Relaxed structures from a DFT study of a free-standing (110) film of 12 cation layers cut from monoclinic (P21/c) Hf0.5Zr0.5O2; Hf and Zr in alternate planes, bare

They can include metastable forms, forms that only their symmetry keeps from distorting, and reference structures, such as a clean host or a free molecule. Many lattices were held, and may come from another functional. Learned potentials proposed many of the starting structures, and made any amorphous part.

A film (12 Hf, 48 O and 12 Zr atoms), relaxed in r2SCAN+rVV10:
72
Lattice="5.2694 0 0 -0.8172 7.2492 0 0 0 34.2" pbc="T T F"
O 0.52 1.986 7.042
O 3.29 2.082 6.989
O 2.175 6.363 7.133
Zr 4.62 3.688 7.346
O -0.508 5.782 7.348
Hf 4.514 0.353 7.504
O 1.029 4.008 8.457
Zr 1.97 2.182 8.609
Hf 1.14 6.03 8.767
O 3.656 3.539 9.016
O 0.696 0.456 9.083
O 3.35 0.538 9.197
O 2.345 5.583 10.516
O -0.296 5.494 10.601
O 1.97 2.638 10.696
Zr 4.601 0.021 10.853
Hf 3.681 3.862 11.046
O 4.603 2.051 11.287
O 1.098 0.316 12.007
Zr 1.114 5.731 12.302
Hf 1.068 2.305 12.488
O 2.917 6.89 12.645
O -0.166 4.06 12.732
O 2.468 4.009 12.78
O 2.35 1.831 14.149
O 4.981 1.764 14.206
O 1.097 6.202 14.324
Zr 3.759 3.551 14.445
Hf 3.682 0.119 14.635
O 3.73 5.541 14.972
O 0.289 3.835 15.598
Zr 1.116 1.993 15.937
Hf 0.233 5.811 16.132
O 5.096 0.33 16.343
O 2.926 3.139 16.269
O 2.461 0.261 16.406
O 1.526 5.334 17.777
O 4.16 5.276 17.832
O 1.09 2.472 17.943
Zr 2.931 7.063 18.062
Hf 2.865 3.63 18.256
O 3.726 1.802 18.593
O 0.287 0.096 19.217
Zr 0.299 5.503 19.562
Hf 0.226 2.073 19.746
O 2.104 6.655 19.891
O 1.64 3.765 20.032
O 4.278 3.841 19.967
O 4.158 1.539 21.443
O 1.526 1.585 21.398
O 0.281 5.972 21.571
Zr 2.919 3.319 21.703
Hf 2.054 7.136 21.893
O 2.918 5.318 22.193
O 4.691 3.589 22.888
Zr 0.306 1.757 23.141
Hf -0.61 5.598 23.349
O 2.051 2.977 23.515
O 4.288 0.109 23.581
O 1.648 0.009 23.668
O 0.642 5.057 24.993
O 3.305 5.145 25.107
O 0.353 2.093 25.176
Zr 2.037 6.834 25.418
Hf 2.014 3.438 25.585
O 2.968 1.623 25.722
Zr -0.515 5.258 26.724
Hf 4.631 1.945 26.823
O 3.734 7.131 26.863
O 3.457 3.618 27.148
O 1.057 6.452 27.079
O 0.706 3.502 27.211
